Relaxed structures from a DFT study of Al on Zn's site next to a vacancy of In in InGaZnO4 (P2/m)

They can include metastable forms and reference structures, such as a clean host or a free molecule. Learned potentials proposed many of the starting structures, and made any amorphous part.

A periodic cell (AlGa24In23O96Zn23, charge -1, net moment 1 μB), relaxed in HSE06:
167
Lattice="-9.4983 3.2922 -8.6329 -2.0037 -9.8765 8.6329 -7.7547 6.5843 8.6329" pbc="T T T"
O -11.478 4.931 -5.424
O -8.608 3.289 -5.332
In -7.621 1.648 -4.306
In -10.496 3.294 -4.295
In -10.497 -0.008 -4.243
O -6.638 -0.001 -3.31
O -12.38 3.253 -3.287
O -9.547 -1.672 -3.184
O -9.544 1.648 -3.185
Zn -12.451 -0.009 -1.302
Zn -6.677 -0.01 -1.307
Ga -3.796 1.643 -1.272
Zn -12.46 3.296 -1.297
Zn -6.725 3.297 -1.339
Zn -12.439 6.585 -1.298
Ga -9.551 -1.655 -1.232
Ga -9.559 1.645 -1.225
Ga -9.56 4.943 -1.239
Ga -15.328 8.235 -1.249
O -10.471 -0.016 -1.083
O -4.669 -0.015 -1.061
O -10.477 3.296 -1.081
O -10.47 -3.299 -1.025
O -7.709 -1.663 -0.951
O -7.708 1.639 -0.959
O -13.475 1.639 -0.926
O -13.475 4.959 -0.888
O -9.533 -1.634 0.922
O -3.745 -1.646 0.892
O -9.572 1.645 0.854
O -3.805 1.652 0.918
O -9.567 4.934 0.861
O -15.315 4.97 0.909
O -15.311 8.2 0.907
O -9.538 -4.927 0.962
O -6.773 -3.287 1.036
O -12.547 -0.016 1.044
O -6.761 -0.013 0.969
O -1.07 -0.014 1.037
O -12.555 3.286 1.033
O -6.83 3.297 1.022
O -12.556 -3.297 1.065
O -12.529 6.581 1.065
Ga -7.696 -4.928 1.245
Ga -13.462 4.942 1.231
Zn -10.562 -6.582 1.305
Zn -10.562 -3.282 1.326
Zn -4.792 -3.29 1.304
Ga -13.47 -1.653 1.274
Ga -1.937 -1.656 1.316
Ga -7.687 -1.638 1.256
Zn -4.798 -0.006 1.321
Ga -13.458 1.637 1.251
Ga -7.721 1.631 1.264
Zn -10.568 3.293 1.317
Zn -10.557 0.007 1.353
Zn -16.322 6.584 1.37
O -7.836 1.457 3.102
O -7.834 5.127 3.119
O -7.693 -4.928 3.189
O -1.942 -1.667 3.22
O -13.488 -1.646 3.215
O -7.69 -1.645 3.186
O -13.447 1.645 3.192
O -4.665 3.296 3.186
O -13.463 4.93 3.181
O -13.464 8.232 3.177
O -10.611 -3.275 3.313
O -4.84 -3.298 3.294
O -10.612 0.006 3.322
O -4.83 -0.007 3.296
O -16.352 3.297 3.298
O -10.602 3.292 3.288
O -16.369 6.581 3.338
O -10.608 6.578 3.329
In -6.75 -6.583 4.289
In -9.632 -4.925 4.309
In -3.882 -4.944 4.325
In -12.517 -3.286 4.316
In -6.755 -3.268 4.309
In -9.615 -1.622 4.319
In -3.898 -1.649 4.335
In -12.491 0.01 4.323
In -6.757 0.105 4.306
In -15.383 1.643 4.312
In -9.554 1.686 4.312
In -12.479 3.288 4.313
In -15.371 4.93 4.326
In -9.557 4.9 4.318
In -12.496 6.575 4.309
In -15.406 -1.608 4.439
In -3.907 1.606 4.42
O -8.649 -6.576 5.304
O -2.903 -6.59 5.32
O -14.42 -3.297 5.336
O -8.655 -3.284 5.318
O -2.92 -3.3 5.335
O -14.392 3.284 5.317
O -5.805 -8.215 5.428
O -11.562 -4.929 5.43
O -5.808 -4.939 5.429
O -11.563 -1.645 5.44
O -5.814 -1.643 5.433
O -14.369 0.037 5.358
O -8.653 -0.003 5.353
O -17.305 1.642 5.446
O -11.553 1.64 5.449
O -11.563 4.941 5.438
O -5.689 1.49 5.518
O -8.908 3.292 5.511
Al -8.723 3.294 7.248
Zn -2.948 -6.594 7.307
Zn -8.699 -3.281 7.319
Zn -14.441 0.002 7.338
Zn -8.694 0.013 7.319
Zn -14.44 3.285 7.303
Zn -8.697 6.579 7.324
Ga -5.804 -4.931 7.369
Ga -11.555 -1.644 7.38
Ga -5.813 -1.644 7.367
Ga -17.312 1.642 7.374
Ga -5.834 1.644 7.365
Ga -11.521 1.662 7.37
Ga -11.52 4.921 7.364
O -6.908 3.292 7.548
O -6.725 -6.585 7.585
O -12.472 -3.278 7.566
O -6.708 -3.292 7.57
O -12.437 0.016 7.613
O -12.452 3.291 7.599
O -3.967 -8.238 7.711
O -3.968 -4.954 7.696
O -9.72 -4.929 7.663
O -9.722 -1.62 7.696
O -18.238 0.019 7.668
O -6.732 -0.015 7.654
O -15.473 1.647 7.718
O -9.633 1.777 7.66
O -9.632 4.814 7.653
O -15.466 -1.655 7.755
O -5.804 -4.942 9.547
O -11.498 1.65 9.535
O -8.779 -3.279 9.611
O -11.542 -1.66 9.572
O -5.797 -1.658 9.583
O -8.789 3.296 9.634
O -14.537 0.007 9.679
O -8.813 0.022 9.657
Zn -6.874 -6.582 9.802
Ga -3.976 -8.231 9.9
Ga -9.729 -4.921 9.912
Ga -15.456 -1.651 9.859
Ga -9.7 -1.651 9.889
Zn -12.545 0.001 9.94
Zn -6.812 0 9.934
Ga -9.685 1.657 9.941
Zn -12.554 -3.306 9.988
Zn -6.818 -3.297 9.972
O -9.685 -1.638 11.822
O -9.691 1.659 11.85
O -6.839 -3.3 11.949
O -12.593 0 11.93
In -11.611 -1.667 12.935
In -8.757 -3.4 12.957
In -8.749 -0.03 12.958
O -10.658 -3.279 13.992
O -7.689 -4.783 14.172

A periodic cell (AlGa24In23O96Zn23, charge -2), relaxed in HSE06:
167
Lattice="-9.4983 3.2922 -8.6329 -2.0037 -9.8765 8.6329 -7.7547 6.5843 8.6329" pbc="T T T"
O -11.416 4.921 -5.454
O -8.603 3.288 -5.331
In -7.624 1.651 -4.298
In -10.505 3.31 -4.302
In -10.502 -0.001 -4.245
O -6.645 -0.008 -3.311
O -12.402 3.305 -3.328
O -9.55 -1.669 -3.188
O -9.553 1.657 -3.19
Zn -12.451 0.008 -1.301
Zn -6.68 -0.012 -1.307
Zn -12.473 3.323 -1.349
Zn -6.699 3.297 -1.301
Zn -12.433 6.587 -1.307
Ga -9.549 -1.653 -1.236
Ga -3.798 1.647 -1.239
Ga -9.561 1.652 -1.23
Ga -9.557 4.942 -1.239
Ga -15.324 8.241 -1.239
O -10.466 -0.013 -1.092
O -4.675 -0.027 -1.071
O -10.49 3.3 -1.09
O -10.459 -3.299 -1.027
O -7.709 -1.672 -0.958
O -7.712 1.638 -0.971
O -13.474 1.665 -0.943
O -13.477 4.967 -0.86
O -9.571 1.65 0.846
O -3.746 -1.655 0.884
O -9.533 -1.629 0.92
O -3.794 1.635 0.873
O -9.563 4.923 0.865
O -15.32 4.969 0.921
O -15.313 8.199 0.918
O -9.53 -4.923 0.968
O -12.548 -3.294 1.031
O -6.776 -3.29 1.035
O -12.538 -0.001 1.015
O -6.768 -0.014 0.957
O -1.068 -0.025 1.016
O -12.554 3.289 1.047
O -6.815 3.292 1.004
O -12.526 6.581 1.09
Ga -13.454 1.644 1.248
Ga -13.462 4.944 1.23
Zn -10.563 -6.578 1.308
Ga -7.692 -4.933 1.258
Zn -10.561 -3.281 1.328
Zn -4.794 -3.292 1.312
Ga -1.939 -1.659 1.312
Ga -13.461 -1.648 1.267
Ga -7.688 -1.638 1.261
Zn -4.799 -0.005 1.306
Ga -7.715 1.638 1.26
Zn -10.573 3.292 1.313
Zn -10.555 0.014 1.353
Zn -16.327 6.584 1.373
O -7.855 1.441 3.093
O -7.848 5.134 3.113
O -7.69 -4.928 3.202
O -1.944 -1.665 3.214
O -13.425 -1.631 3.186
O -7.692 -1.649 3.186
O -13.449 1.64 3.189
O -4.597 3.295 3.232
O -13.469 4.928 3.186
O -13.466 8.235 3.189
O -10.602 -3.277 3.312
O -4.839 -3.293 3.298
O -10.614 0.006 3.32
O -4.85 -0.018 3.271
O -16.354 3.29 3.299
O -10.606 3.287 3.287
O -16.372 6.581 3.341
O -10.609 6.577 3.332
In -6.749 -6.583 4.322
In -9.631 -4.927 4.32
In -3.886 -4.936 4.346
In -12.522 -3.286 4.305
In -6.753 -3.267 4.321
In -9.616 -1.623 4.318
In -3.903 -1.621 4.331
In -12.503 -0.006 4.321
In -6.754 0.115 4.305
In -15.389 1.615 4.309
In -9.562 1.679 4.309
In -3.951 1.689 4.334
In -12.486 3.28 4.307
In -15.375 4.922 4.324
In -9.561 4.897 4.316
In -12.497 6.575 4.313
In -15.449 -1.692 4.351
O -8.654 -6.577 5.318
O -2.898 -6.586 5.323
O -8.657 -3.281 5.324
O -2.921 -3.278 5.332
O -14.393 -0.013 5.322
O -14.399 3.268 5.314
O -5.804 -8.227 5.438
O -11.552 -4.927 5.436
O -5.807 -4.929 5.439
O -14.366 -3.297 5.37
O -11.549 -1.647 5.445
O -5.818 -1.641 5.432
O -8.655 -0.004 5.354
O -17.308 1.645 5.447
O -11.562 1.632 5.447
O -11.567 4.93 5.434
O -5.679 1.443 5.545
O -8.91 3.284 5.506
Al -8.724 3.288 7.243
Zn -2.942 -6.592 7.315
Zn -8.702 -3.279 7.325
Zn -14.454 -0.021 7.293
Zn -8.698 0.011 7.318
Zn -14.444 3.273 7.3
Zn -8.694 6.573 7.328
Ga -5.804 -4.935 7.403
Ga -11.557 -1.644 7.379
Ga -5.815 -1.639 7.364
Ga -17.307 1.639 7.372
Ga -5.835 1.639 7.372
Ga -11.529 1.654 7.368
Ga -11.524 4.914 7.36
O -6.716 -6.584 7.56
O -12.46 -3.277 7.599
O -6.713 -3.282 7.565
O -12.45 0.011 7.607
O -12.457 3.284 7.596
O -6.912 3.291 7.553
O -9.635 4.804 7.645
O -3.954 -8.241 7.692
O -9.718 -4.928 7.665
O -3.953 -4.944 7.671
O -9.725 -1.616 7.705
O -18.238 0.026 7.688
O -6.744 -0.019 7.675
O -15.467 1.629 7.712
O -9.64 1.773 7.657
O -15.463 -1.66 7.785
O -5.789 -4.927 9.505
O -11.504 1.645 9.535
O -8.784 -3.279 9.609
O -11.544 -1.652 9.585
O -5.789 -1.658 9.58
O -8.795 3.29 9.636
O -14.536 0.008 9.699
O -8.819 0.021 9.669
Ga -3.97 -8.231 9.892
Ga -9.721 -4.933 9.911
Ga -15.454 -1.651 9.868
Ga -9.704 -1.654 9.899
Zn -6.814 -0.006 9.935
Ga -9.692 1.654 9.949
Zn -6.84 -6.583 9.994
Zn -12.548 -3.31 9.985
Zn -6.816 -3.301 9.959
Zn -12.554 -0.001 9.956
O -9.691 -1.641 11.83
O -6.859 -3.291 11.929
O -12.595 0.004 11.948
O -9.698 1.661 11.855
In -8.755 -3.414 12.959
In -11.614 -1.669 12.95
In -8.75 -0.033 12.957
O -10.658 -3.288 13.995
O -7.678 -4.742 14.201

A periodic cell (AlGa24In23O96Zn23, charge -1, net moment 1 μB), relaxed in DD-r2SCAN (24.7% exact exchange):
167
Lattice="-9.4467 3.2725 -8.5453 -1.9887 -9.8174 8.5453 -7.7065 6.545 8.5453" pbc="T T T"
O -11.417 4.904 -5.373
O -8.561 3.27 -5.281
In -7.58 1.638 -4.262
In -10.44 3.275 -4.255
In -10.44 -0.007 -4.201
O -6.601 -0.001 -3.273
O -12.31 3.234 -3.251
O -9.491 1.639 -3.151
O -9.495 -1.662 -3.148
Zn -12.379 -0.007 -1.282
Zn -6.637 -0.009 -1.287
Ga -3.778 1.635 -1.252
Zn -12.388 3.278 -1.277
Zn -6.687 3.279 -1.318
Zn -12.366 6.547 -1.279
Ga -9.498 -1.645 -1.214
Ga -9.508 1.636 -1.211
Ga -9.509 4.914 -1.225
Ga -15.242 8.184 -1.229
O -10.412 -0.015 -1.069
O -10.418 3.277 -1.069
O -10.41 -3.28 -1.011
O -4.643 -0.013 -1.047
O -7.667 1.629 -0.952
O -7.666 -1.653 -0.942
O -13.399 1.631 -0.917
O -13.399 4.93 -0.88
O -9.516 1.636 0.845
O -9.476 -1.623 0.913
O -3.724 -1.635 0.884
O -3.784 1.647 0.908
O -15.224 4.941 0.903
O -9.512 4.904 0.852
O -15.22 8.152 0.902
O -9.481 -4.897 0.952
O -6.735 -3.267 1.021
O -12.475 -0.014 1.029
O -6.722 -0.011 0.955
O -1.065 -0.011 1.025
O -12.482 3.267 1.019
O -6.792 3.278 1.001
O -12.484 -3.276 1.051
O -12.457 6.543 1.053
Ga -7.65 -4.898 1.226
Ga -7.64 -1.626 1.236
Ga -13.378 1.628 1.232
Ga -7.676 1.623 1.24
Ga -13.381 4.913 1.216
Zn -10.503 -6.542 1.285
Zn -10.503 -3.262 1.303
Zn -4.767 -3.269 1.284
Ga -13.392 -1.642 1.251
Ga -1.924 -1.645 1.291
Zn -10.498 0.008 1.328
Zn -4.772 -0.004 1.299
Zn -10.508 3.274 1.295
Zn -16.229 6.545 1.349
O -7.788 1.452 3.066
O -13.384 4.901 3.148
O -7.785 5.095 3.081
O -13.385 8.183 3.144
O -7.647 -4.897 3.154
O -1.93 -1.658 3.183
O -13.412 -1.635 3.177
O -7.644 -1.633 3.15
O -13.368 1.637 3.157
O -4.644 3.278 3.152
O -10.549 -3.254 3.274
O -4.812 -3.277 3.257
O -10.549 0.008 3.283
O -4.8 -0.006 3.258
O -16.257 3.279 3.262
O -10.541 3.273 3.251
O -16.273 6.542 3.302
O -10.545 6.538 3.291
In -6.709 -6.542 4.247
In -9.575 -4.894 4.264
In -3.857 -4.914 4.28
In -12.445 -3.265 4.269
In -6.714 -3.247 4.266
In -9.558 -1.611 4.274
In -3.874 -1.638 4.29
In -12.418 0.01 4.277
In -6.716 0.105 4.262
In -15.293 1.634 4.268
In -9.497 1.676 4.267
In -12.405 3.269 4.271
In -15.281 4.901 4.284
In -9.499 4.871 4.273
In -12.421 6.536 4.266
In -15.315 -1.597 4.395
In -3.884 1.598 4.377
O -8.598 -6.535 5.252
O -2.884 -6.55 5.269
O -14.334 -3.276 5.284
O -8.604 -3.264 5.266
O -2.903 -3.279 5.284
O -14.283 0.038 5.307
O -8.602 -0.002 5.302
O -14.307 3.264 5.267
O -5.769 -8.165 5.376
O -11.495 -4.899 5.375
O -5.772 -4.908 5.375
O -11.495 -1.634 5.386
O -5.78 -1.63 5.38
O -17.204 1.631 5.393
O -11.482 1.63 5.397
O -11.491 4.912 5.388
O -5.658 1.486 5.465
O -8.853 3.273 5.462
Zn -2.926 -6.554 7.241
Zn -14.351 3.264 7.238
Al -8.668 3.275 7.19
Ga -5.77 -4.9 7.3
Zn -8.645 -3.259 7.25
Ga -11.488 -1.634 7.311
Ga -5.78 -1.631 7.3
Zn -14.353 0.002 7.272
Zn -8.641 0.013 7.253
Ga -17.211 1.631 7.307
Ga -5.799 1.638 7.299
Ga -11.454 1.65 7.302
Ga -11.453 4.894 7.297
Zn -8.644 6.541 7.259
O -6.684 -6.544 7.504
O -12.398 -3.257 7.493
O -6.666 -3.27 7.496
O -12.364 0.016 7.539
O -12.376 3.272 7.525
O -6.862 3.273 7.484
O -3.943 -8.187 7.633
O -9.664 -4.897 7.584
O -3.944 -4.924 7.618
O -9.665 -1.61 7.617
O -18.13 0.018 7.593
O -6.69 -0.012 7.58
O -15.382 1.637 7.639
O -9.577 1.764 7.59
O -9.576 4.789 7.585
O -15.375 -1.645 7.674
O -5.768 -4.914 9.449
O -11.429 1.64 9.44
O -8.724 -3.259 9.509
O -11.47 -1.65 9.476
O -5.758 -1.647 9.485
O -8.734 3.276 9.531
O -14.45 0.007 9.579
O -8.759 0.02 9.557
Zn -6.837 -6.542 9.695
Ga -3.95 -8.18 9.791
Ga -9.668 -4.891 9.799
Ga -15.361 -1.64 9.757
Ga -9.638 -1.642 9.782
Zn -12.471 0.001 9.832
Zn -6.771 0 9.827
Ga -9.624 1.647 9.831
Zn -12.48 -3.286 9.877
Zn -6.777 -3.278 9.862
O -9.623 -1.631 11.7
O -9.63 1.649 11.726
O -6.794 -3.279 11.823
O -12.516 0 11.806
In -8.702 -3.379 12.825
In -11.54 -1.657 12.804
In -8.694 -0.029 12.826
O -10.592 -3.259 13.854
O -7.643 -4.758 14.03

A periodic cell (AlGa24In23O96Zn23, charge -2), relaxed in DD-r2SCAN (24.7% exact exchange):
167
Lattice="-9.4467 3.2725 -8.5453 -1.9887 -9.8174 8.5453 -7.7065 6.545 8.5453" pbc="T T T"
O -11.355 4.892 -5.404
O -8.557 3.268 -5.281
In -7.583 1.64 -4.255
In -10.449 3.29 -4.261
In -10.445 -0.002 -4.205
O -6.607 -0.009 -3.276
O -12.334 3.286 -3.293
O -9.498 -1.661 -3.154
O -9.502 1.647 -3.157
Zn -12.379 0.008 -1.282
Zn -6.641 -0.013 -1.29
Zn -12.401 3.305 -1.328
Zn -6.66 3.278 -1.284
Zn -12.361 6.547 -1.288
Ga -9.497 -1.644 -1.219
Ga -9.51 1.642 -1.217
Ga -3.779 1.638 -1.225
Ga -9.506 4.912 -1.226
Ga -15.237 8.188 -1.221
O -10.406 -0.014 -1.08
O -4.649 -0.026 -1.061
O -10.432 3.28 -1.08
O -10.399 -3.281 -1.014
O -7.667 -1.663 -0.95
O -7.671 1.627 -0.966
O -13.398 1.655 -0.935
O -13.401 4.938 -0.853
O -9.515 1.641 0.836
O -9.477 -1.619 0.909
O -3.725 -1.645 0.874
O -6.73 -0.014 0.941
O -3.772 1.626 0.861
O -15.229 4.938 0.915
O -9.507 4.891 0.853
O -15.223 8.15 0.912
O -9.474 -4.894 0.957
O -12.476 -3.274 1.016
O -6.738 -3.271 1.018
O -12.466 -0.001 1
O -1.063 -0.023 1.003
O -12.482 3.269 1.032
O -6.777 3.272 0.981
O -12.454 6.542 1.078
Ga -7.647 -4.905 1.236
Ga -13.383 -1.638 1.244
Ga -7.642 -1.627 1.238
Ga -13.374 1.634 1.228
Ga -7.669 1.629 1.235
Ga -13.382 4.914 1.215
Zn -10.504 -6.539 1.288
Zn -10.502 -3.261 1.303
Zn -4.769 -3.272 1.289
Ga -1.926 -1.648 1.287
Zn -10.496 0.014 1.328
Zn -4.774 -0.004 1.282
Zn -10.514 3.271 1.29
Zn -16.233 6.544 1.351
O -13.349 -1.62 3.148
O -7.646 -1.638 3.148
O -7.808 1.435 3.055
O -7.8 5.1 3.074
O -7.644 -4.898 3.164
O -1.932 -1.657 3.176
O -4.82 -0.019 3.232
O -13.369 1.63 3.153
O -10.545 3.266 3.249
O -4.572 3.276 3.189
O -13.389 4.897 3.152
O -13.387 8.185 3.155
O -10.541 -3.257 3.272
O -4.81 -3.274 3.26
O -10.552 0.007 3.281
O -16.258 3.269 3.262
O -16.277 6.541 3.304
O -10.545 6.535 3.293
In -6.709 -6.543 4.276
In -9.575 -4.897 4.273
In -3.862 -4.907 4.299
In -12.449 -3.266 4.258
In -6.713 -3.247 4.275
In -15.358 -1.682 4.302
In -9.56 -1.613 4.271
In -3.879 -1.612 4.286
In -12.43 -0.006 4.276
In -6.714 0.114 4.26
In -15.298 1.605 4.265
In -9.505 1.669 4.264
In -3.927 1.679 4.286
In -12.412 3.259 4.264
In -15.285 4.892 4.281
In -9.503 4.866 4.27
In -12.422 6.535 4.268
O -8.603 -6.537 5.266
O -2.88 -6.548 5.27
O -14.281 -3.278 5.315
O -8.605 -3.261 5.27
O -2.904 -3.258 5.28
O -14.308 -0.014 5.271
O -8.604 -0.005 5.302
O -14.314 3.247 5.264
O -5.769 -8.178 5.382
O -11.484 -4.897 5.38
O -5.772 -4.899 5.384
O -11.482 -1.638 5.391
O -5.785 -1.628 5.378
O -17.208 1.633 5.394
O -11.491 1.621 5.395
O -11.495 4.899 5.382
O -5.647 1.439 5.49
O -8.855 3.264 5.456
Zn -2.921 -6.553 7.246
Zn -14.366 -0.023 7.227
Zn -14.356 3.252 7.235
Al -8.669 3.268 7.184
Ga -5.77 -4.905 7.329
Zn -8.647 -3.259 7.253
Ga -11.49 -1.636 7.309
Ga -5.781 -1.627 7.295
Zn -8.644 0.01 7.251
Ga -17.207 1.627 7.304
Ga -11.462 1.642 7.301
Ga -5.799 1.632 7.304
Ga -11.457 4.886 7.292
Zn -8.641 6.534 7.26
O -6.675 -6.544 7.484
O -12.387 -3.259 7.524
O -6.671 -3.261 7.487
O -12.377 0.009 7.532
O -12.381 3.263 7.521
O -6.865 3.271 7.487
O -3.931 -8.191 7.611
O -9.662 -4.898 7.584
O -3.93 -4.915 7.59
O -9.669 -1.608 7.625
O -18.13 0.023 7.611
O -6.702 -0.017 7.599
O -15.377 1.618 7.633
O -9.584 1.759 7.587
O -9.579 4.777 7.575
O -15.372 -1.652 7.705
O -5.752 -4.897 9.406
O -11.435 1.634 9.438
O -8.729 -3.261 9.505
O -11.473 -1.644 9.487
O -5.751 -1.648 9.479
O -8.739 3.27 9.533
O -14.45 0.006 9.597
O -8.765 0.018 9.567
Ga -3.944 -8.181 9.782
Ga -9.659 -4.905 9.797
Zn -6.776 -3.282 9.847
Ga -15.36 -1.642 9.765
Ga -9.642 -1.646 9.789
Zn -12.48 -0.002 9.846
Zn -6.772 -0.007 9.828
Ga -9.631 1.643 9.836
Zn -6.802 -6.543 9.875
Zn -12.473 -3.292 9.873
O -9.629 -1.635 11.705
O -9.637 1.65 11.729
O -6.814 -3.27 11.801
O -12.517 0.003 11.821
In -8.699 -3.394 12.825
In -11.542 -1.66 12.816
In -8.695 -0.034 12.824
O -10.592 -3.27 13.855
O -7.63 -4.718 14.057

A periodic cell (AlGa24In23O96Zn23, charge -1, net moment 1 μB), relaxed in r2SCAN:
167
Lattice="-9.5138 3.2959 -8.5977 -2.0024 -9.8877 8.5977 -7.7605 6.5918 8.5977" pbc="T T T"
O -11.453 4.933 -5.425
O -8.612 3.292 -5.311
In -7.635 1.65 -4.274
In -10.517 3.305 -4.279
In -10.516 -0.007 -4.225
O -6.649 -0.004 -3.274
O -12.417 3.298 -3.296
O -9.563 -1.675 -3.164
O -9.563 1.654 -3.164
Zn -12.466 0.003 -1.281
Zn -6.69 -0.013 -1.286
Zn -12.485 3.325 -1.318
Zn -6.729 3.303 -1.297
Zn -12.456 6.597 -1.311
Ga -9.567 -1.659 -1.217
Ga -3.808 1.647 -1.248
Ga -9.583 1.652 -1.213
Ga -9.581 4.951 -1.226
Ga -15.342 8.239 -1.245
O -10.488 -0.016 -1.071
O -10.508 3.304 -1.078
O -10.484 -3.308 -1.014
O -4.682 -0.013 -1.027
O -7.722 1.64 -0.951
O -7.719 -1.674 -0.942
O -13.485 1.661 -0.934
O -13.49 4.977 -0.874
O -9.589 1.657 0.848
O -3.749 -1.657 0.885
O -9.55 -1.634 0.917
O -6.771 -0.015 0.948
O -3.807 1.651 0.925
O -9.583 4.937 0.857
O -15.336 4.979 0.91
O -15.331 8.206 0.909
O -9.548 -4.937 0.952
O -12.555 -3.299 1.027
O -6.779 -3.297 1.025
O -12.553 -0.001 1.011
O -1.057 -0.02 1.015
O -12.566 3.299 1.025
O -6.816 3.302 0.98
O -12.538 6.591 1.075
Ga -7.702 -4.941 1.231
Ga -7.697 -1.644 1.24
Ga -7.728 1.638 1.242
Ga -13.467 1.651 1.233
Ga -13.476 4.954 1.22
Zn -10.57 -6.595 1.299
Zn -10.569 -3.289 1.313
Zn -4.801 -3.299 1.295
Ga -1.932 -1.662 1.295
Ga -13.467 -1.65 1.253
Zn -10.569 0.014 1.335
Zn -4.812 -0.018 1.29
Zn -10.59 3.301 1.302
Zn -16.34 6.592 1.363
O -7.847 1.469 3.077
O -4.677 3.297 3.147
O -7.847 5.129 3.095
O -7.706 -4.931 3.178
O -1.943 -1.671 3.2
O -13.463 -1.639 3.175
O -7.7 -1.644 3.166
O -13.465 1.648 3.169
O -13.483 4.936 3.171
O -13.486 8.242 3.172
O -10.613 -3.279 3.291
O -4.846 -3.302 3.278
O -10.623 0.012 3.297
O -4.848 -0.019 3.252
O -16.372 3.296 3.277
O -10.619 3.3 3.268
O -16.387 6.588 3.325
O -10.62 6.588 3.313
In -6.76 -6.589 4.269
In -9.641 -4.93 4.304
In -3.885 -4.947 4.314
In -12.529 -3.287 4.297
In -6.762 -3.268 4.293
In -15.446 -1.663 4.32
In -9.626 -1.62 4.301
In -3.903 -1.636 4.319
In -12.511 0.005 4.303
In -6.763 0.113 4.283
In -15.404 1.629 4.293
In -9.569 1.69 4.292
In -3.931 1.661 4.305
In -12.498 3.29 4.298
In -15.391 4.93 4.314
In -9.57 4.906 4.304
In -12.513 6.583 4.293
O -8.652 -6.582 5.318
O -2.907 -6.595 5.32
O -14.423 -3.3 5.316
O -8.661 -3.283 5.317
O -2.927 -3.295 5.327
O -14.405 -0.003 5.31
O -8.66 0.003 5.338
O -14.412 3.276 5.307
O -5.818 -8.217 5.426
O -11.567 -4.932 5.418
O -5.82 -4.95 5.424
O -11.567 -1.646 5.425
O -5.826 -1.642 5.419
O -17.328 1.638 5.428
O -11.567 1.639 5.433
O -11.576 4.95 5.43
O -5.685 1.491 5.492
O -8.912 3.295 5.496
Al -8.727 3.295 7.237
Zn -2.945 -6.601 7.302
Zn -8.71 -3.278 7.303
Ga -5.817 -1.634 7.349
Zn -14.464 -0.016 7.278
Zn -8.703 0.016 7.297
Ga -5.835 1.656 7.336
Zn -14.455 3.278 7.286
Zn -8.701 6.582 7.311
Ga -5.814 -4.935 7.354
Ga -11.575 -1.645 7.361
Ga -17.329 1.637 7.354
Ga -11.541 1.658 7.351
Ga -11.534 4.923 7.35
O -12.493 -3.279 7.55
O -6.911 3.297 7.524
O -6.734 -6.59 7.62
O -9.73 -4.929 7.642
O -6.718 -3.292 7.565
O -18.257 0.012 7.641
O -12.47 0.014 7.585
O -6.743 -0.003 7.626
O -9.646 1.775 7.64
O -12.472 3.292 7.578
O -9.64 4.819 7.634
O -3.972 -8.25 7.689
O -3.973 -4.953 7.674
O -15.478 -1.661 7.736
O -9.733 -1.615 7.669
O -15.482 1.633 7.684
O -5.807 -4.941 9.519
O -11.558 -1.66 9.532
O -5.797 -1.648 9.526
O -11.513 1.646 9.496
O -8.787 -3.277 9.555
O -8.813 0.021 9.612
O -8.786 3.295 9.581
O -14.548 0.003 9.652
Ga -3.957 -8.241 9.848
Zn -6.849 -6.588 9.846
Ga -15.469 -1.655 9.816
Ga -9.711 -1.648 9.842
Ga -9.734 -4.927 9.856
Zn -12.569 -3.31 9.937
Zn -6.83 -3.285 9.902
Zn -12.566 -0.001 9.893
Zn -6.817 0.007 9.888
Ga -9.692 1.657 9.888
O -9.697 -1.642 11.772
O -9.701 1.66 11.799
O -6.858 -3.294 11.865
O -12.602 0.001 11.88
In -8.762 -3.41 12.903
In -11.621 -1.667 12.891
In -8.755 -0.032 12.908
O -10.666 -3.285 13.949
O -7.683 -4.789 14.109
